Relaxed structures: I-42m Ag2BaGeS4(001) on 4H SiC(10-10)

2 cells of Ag2BaGeS4(001) on 3 of SiC(10-10), with [1-10] along [1-210]; the film is strained by +4.5% and −4.3% in the plane and +0.4% along its normal. The learned potential PET-MAD placed the film on the substrate, for up to three pairs of terminations. DFT then relaxed up to 6 Å on each side of the interface, with the rest of the substrate held and the rest of the film rigid, and the same atoms of each slab alone.

The interface (24 Ag, 12 Ba, 84 C, 12 Ge, 48 S and 84 Si atoms), relaxed in r2SCAN+rVV10:
264
Lattice="9.2219 0 0 0 10.0628 0 0 0 56" pbc="T T F"
C 1.535 0.694 6.881
C 4.609 0.694 6.881
C 7.683 0.694 6.881
Si 1.536 2.399 6.943
Si 4.61 2.399 6.943
Si 7.684 2.399 6.943
C 3.072 3.258 7.5
C 6.146 3.258 7.5
C 9.22 3.258 7.5
Si 3.072 9.985 7.49
Si 6.146 9.985 7.49
Si 9.22 9.985 7.49
C 3.071 8.194 7.727
C 6.146 8.194 7.727
C 9.22 8.194 7.727
Si 3.072 5.066 7.796
Si 6.146 5.066 7.796
Si 9.22 5.066 7.796
C 1.536 5.689 8.534
C 4.61 5.689 8.534
C 7.684 5.689 8.534
Si 1.535 7.62 8.462
Si 4.609 7.62 8.462
Si 7.683 7.62 8.462
C 3.073 0.627 9.408
C 6.147 0.627 9.408
C 9.221 0.627 9.408
Si 0 2.467 9.443
Si 3.074 2.467 9.443
Si 6.148 2.467 9.443
Si 1.536 0.002 10.279
Si 4.61 0.002 10.279
Si 7.684 0.002 10.279
C 1.536 3.169 10.266
C 4.61 3.169 10.266
C 7.684 3.169 10.266
Si 1.537 5.047 10.339
Si 4.611 5.047 10.339
Si 7.685 5.047 10.339
C 1.536 8.179 10.315
C 4.61 8.179 10.315
C 7.684 8.179 10.315
C -0.001 5.664 11.183
C 3.073 5.664 11.183
C 6.147 5.664 11.183
Si 0 7.579 11.177
Si 3.074 7.579 11.177
Si 6.148 7.579 11.177
C 1.537 0.625 12.073
C 4.611 0.625 12.073
C 7.685 0.625 12.073
Si 1.537 2.516 12.073
Si 4.611 2.516 12.073
Si 7.685 2.516 12.073
Si 0 0.001 12.96
Si 3.074 0.001 12.96
Si 6.148 0.001 12.96
C 0 3.147 12.96
C 3.074 3.147 12.96
C 6.148 3.147 12.96
Si 0 5.033 12.96
Si 3.074 5.033 12.96
Si 6.148 5.033 12.96
C 0 8.178 12.96
C 3.074 8.178 12.96
C 6.148 8.178 12.96
C 1.537 5.656 13.847
C 4.611 5.656 13.847
C 7.685 5.656 13.847
Si 1.537 7.548 13.847
Si 4.611 7.548 13.847
Si 7.685 7.548 13.847
C 0 0.625 14.735
C 3.074 0.625 14.735
C 6.148 0.625 14.735
Si 0 2.516 14.735
Si 3.074 2.516 14.735
Si 6.148 2.516 14.735
Si 1.537 0.001 15.622
Si 4.611 0.001 15.622
Si 7.685 0.001 15.622
C 1.537 3.147 15.622
C 4.611 3.147 15.622
C 7.685 3.147 15.622
Si 1.537 5.033 15.622
Si 4.611 5.033 15.622
Si 7.685 5.033 15.622
C 1.537 8.178 15.622
C 4.611 8.178 15.622
C 7.685 8.178 15.622
C 0 5.656 16.509
C 3.074 5.656 16.509
C 6.148 5.656 16.509
Si 0 7.548 16.509
Si 3.074 7.548 16.509
Si 6.148 7.548 16.509
C 1.537 0.625 17.397
C 4.611 0.625 17.397
C 7.685 0.625 17.397
Si 1.537 2.516 17.397
Si 4.611 2.516 17.397
Si 7.685 2.516 17.397
Si 0 0.001 18.284
Si 3.074 0.001 18.284
Si 6.148 0.001 18.284
C 0 3.147 18.284
C 3.074 3.147 18.284
C 6.148 3.147 18.284
Si 0 5.033 18.284
Si 3.074 5.033 18.284
Si 6.148 5.033 18.284
C 0 8.178 18.284
C 3.074 8.178 18.284
C 6.148 8.178 18.284
C 1.537 5.656 19.172
C 4.611 5.656 19.172
C 7.685 5.656 19.172
Si 1.537 7.548 19.172
Si 4.611 7.548 19.172
Si 7.685 7.548 19.172
C 6.148 0.631 20.05
C 0 0.631 20.055
C 3.077 0.629 20.051
Si 0.011 2.535 20.066
Si 3.08 2.536 20.066
Si 6.143 2.532 20.063
Si 1.536 0.004 20.915
Si 4.614 0.003 20.911
C 1.545 3.148 20.947
C 7.682 3.162 20.929
Si 7.683 10.054 20.916
C 4.619 3.154 20.954
Si 1.548 5.035 20.961
Si 4.611 5.04 20.968
Si 7.69 5.044 20.974
C 1.54 8.187 20.959
C 4.612 8.183 20.97
C 7.679 8.168 20.961
C 3.081 5.664 21.838
Si 0.002 7.533 21.84
Si 3.071 7.518 21.839
C 0.012 5.645 21.859
C 6.148 5.625 21.902
Si 6.144 7.534 21.871
C 7.68 0.646 22.653
C 1.558 0.658 22.715
C 4.591 0.657 22.698
Si 7.712 2.532 22.691
Si 1.613 2.57 22.78
Si 4.536 2.568 22.766
Si 3.078 9.991 23.357
C 0.019 3.125 23.535
Si 6.147 0.134 23.569
Si 9.21 0.091 23.563
C 6.158 3.039 23.64
C 3.081 3.196 23.645
C 9.219 8.263 23.634
Si 0.082 5.009 23.72
Si 3.079 5.058 23.684
C 3.074 8.206 23.678
C 6.133 8.296 23.716
Si 6.091 4.993 23.78
C 7.705 5.712 24.34
Si 7.688 7.489 24.324
C 1.565 5.731 24.507
Si 1.509 7.518 24.48
Si 4.609 7.508 24.54
C 4.596 5.702 24.555
S 6.136 1.827 25.09
Ag 9.157 1.823 25.347
S 1.152 8.866 26.287
Ag 7.957 5.941 26.448
S 4.765 8.795 26.364
Ba 3.187 4.155 26.794
S 0.002 3.604 26.96
Ge 6.981 3.558 27.738
Ge 2.921 8.744 27.657
Ba 7.507 8.978 28.036
S 2.826 6.835 28.734
S 2.905 0.552 28.822
Ag 0.822 1.877 28.947
S 7.438 5.742 28.86
S 7.473 1.831 29.187
Ag 5.118 6.29 29.687
Ag 5.115 1.264 29.949
Ag 0.515 6.35 29.972
S 4.601 3.783 30.389
S 1.076 3.924 30.486
S 0.058 8.804 30.502
S 5.647 8.782 30.509
Ge 2.862 3.789 31.757
Ba 7.473 3.79 31.764
Ba 2.862 8.822 31.764
Ge 7.473 8.82 31.757
S 7.474 0.632 32.971
S 2.862 1.914 32.969
S 2.863 5.663 32.971
S 7.473 6.945 32.969
Ag 0.556 1.273 33.769
Ag 5.167 1.273 33.765
Ag 0.556 6.305 33.765
Ag 5.168 6.304 33.769
S 0.028 3.784 34.475
S 5.696 3.79 34.474
S 1.085 8.821 34.474
S 4.639 8.815 34.475
Ba 2.862 3.79 35.78
Ge 7.473 3.789 35.774
Ge 2.862 8.82 35.774
Ba 7.473 8.822 35.78
S 2.863 0.632 36.988
S 7.473 1.914 36.986
S 7.474 5.663 36.988
S 2.862 6.945 36.986
Ag 0.556 1.273 37.782
Ag 5.168 1.273 37.786
Ag 0.556 6.304 37.786
Ag 5.167 6.305 37.782
S 1.085 3.79 38.491
S 4.639 3.784 38.492
S 0.028 8.815 38.492
S 5.696 8.821 38.491
Ge 2.862 3.789 39.791
Ba 7.473 3.79 39.797
Ba 2.862 8.822 39.797
Ge 7.473 8.82 39.791
S 7.474 0.632 41.005
S 2.862 1.914 41.003
S 2.863 5.663 41.005
S 7.473 6.945 41.003
Ag 0.556 1.273 41.803
Ag 5.167 1.273 41.799
Ag 0.556 6.305 41.799
Ag 5.168 6.304 41.803
S 0.028 3.784 42.509
S 5.696 3.79 42.508
S 1.085 8.821 42.508
S 4.639 8.815 42.509
Ba 2.862 3.79 43.814
Ge 7.473 3.789 43.808
Ge 2.862 8.82 43.808
Ba 7.473 8.822 43.814
S 2.876 0.63 45.01
S 7.46 1.913 45.005
S 7.487 5.661 45.01
S 2.849 6.944 45.005
Ag 0.554 1.271 45.817
Ag 5.165 6.302 45.817
Ag 5.168 1.273 45.927
Ag 0.557 6.304 45.927
S 4.625 3.827 46.548
S 0.014 8.858 46.548
S 1.099 3.742 46.551
S 5.71 8.773 46.551
Ba 7.471 3.786 47.72
Ba 2.86 8.818 47.72
Ge 2.863 3.784 47.913
Ge 7.474 8.816 47.913
Ag 5.171 1.27 48.993
Ag 0.561 6.302 48.993
S 7.452 0.661 49.063
S 2.891 1.879 49.066
S 2.841 5.693 49.063
S 7.502 6.91 49.066

The strained slab of I-42m Ag2BaGeS4(001) alone (24 Ag, 12 Ba, 12 Ge and 48 S atoms), relaxed in r2SCAN+rVV10:
96
Lattice="9.2219 0 0 0 10.0628 0 0 0 35.84" pbc="T T F"
S 0.241 3.438 6.565
S 5.781 3.776 6.566
S 4.852 8.47 6.565
S 1.17 8.807 6.565
Ag 0.707 1.092 6.724
Ag 5.317 6.123 6.724
Ge 7.622 3.607 7.776
Ge 3.011 8.639 7.776
Ba 3.01 3.61 8.068
Ba 7.621 8.642 8.068
S 3.058 0.429 9.078
S 7.575 1.757 9.082
S 7.668 5.46 9.078
S 2.964 6.788 9.082
Ag 0.706 1.092 9.795
Ag 5.317 6.123 9.796
Ag 5.316 1.092 9.956
Ag 0.704 6.124 9.955
S 1.227 3.589 10.681
S 4.795 3.627 10.68
S 5.838 8.62 10.681
S 0.184 8.658 10.68
Ge 3.011 3.607 11.967
Ba 7.623 3.609 11.973
Ba 3.012 8.64 11.973
Ge 7.622 8.639 11.967
S 7.624 0.451 13.18
S 3.011 1.733 13.179
S 3.013 5.482 13.18
S 7.622 6.764 13.179
Ag 0.706 1.091 13.978
Ag 5.317 1.092 13.974
Ag 0.706 6.124 13.974
Ag 5.317 6.123 13.978
S 0.178 3.603 14.684
S 5.846 3.609 14.683
S 1.235 8.64 14.683
S 4.789 8.634 14.684
Ba 3.012 3.609 15.99
Ge 7.622 3.607 15.984
Ge 3.011 8.639 15.984
Ba 7.623 8.64 15.99
S 3.013 0.451 17.197
S 7.622 1.733 17.196
S 7.624 5.482 17.197
S 3.011 6.764 17.196
Ag 0.706 1.092 17.991
Ag 5.317 1.091 17.995
Ag 0.706 6.123 17.995
Ag 5.317 6.124 17.991
S 1.235 3.609 18.7
S 4.789 3.603 18.701
S 0.178 8.634 18.701
S 5.846 8.64 18.7
Ge 3.011 3.607 20
Ba 7.623 3.609 20.007
Ba 3.012 8.64 20.007
Ge 7.622 8.639 20
S 7.624 0.451 21.214
S 3.011 1.733 21.213
S 3.013 5.482 21.214
S 7.622 6.764 21.213
Ag 0.706 1.091 22.012
Ag 5.317 1.092 22.008
Ag 0.706 6.124 22.008
Ag 5.317 6.123 22.012
S 0.178 3.603 22.718
S 5.846 3.609 22.717
S 1.235 8.64 22.717
S 4.789 8.634 22.718
Ba 3.012 3.609 24.024
Ge 7.622 3.607 24.018
Ge 3.011 8.639 24.018
Ba 7.623 8.64 24.024
S 3.026 0.449 25.219
S 7.61 1.732 25.214
S 7.637 5.48 25.219
S 2.999 6.763 25.214
Ag 0.703 1.089 26.026
Ag 5.314 6.121 26.026
Ag 5.317 1.091 26.136
Ag 0.706 6.123 26.136
S 1.249 3.56 26.76
S 4.775 3.646 26.758
S 5.86 8.592 26.76
S 0.164 8.677 26.758
Ba 7.621 3.605 27.93
Ba 3.01 8.636 27.93
Ge 3.013 3.603 28.123
Ge 7.624 8.635 28.123
Ag 5.321 1.089 29.203
Ag 0.71 6.12 29.203
S 7.602 0.48 29.272
S 3.041 1.697 29.275
S 2.991 5.512 29.272
S 7.652 6.729 29.275
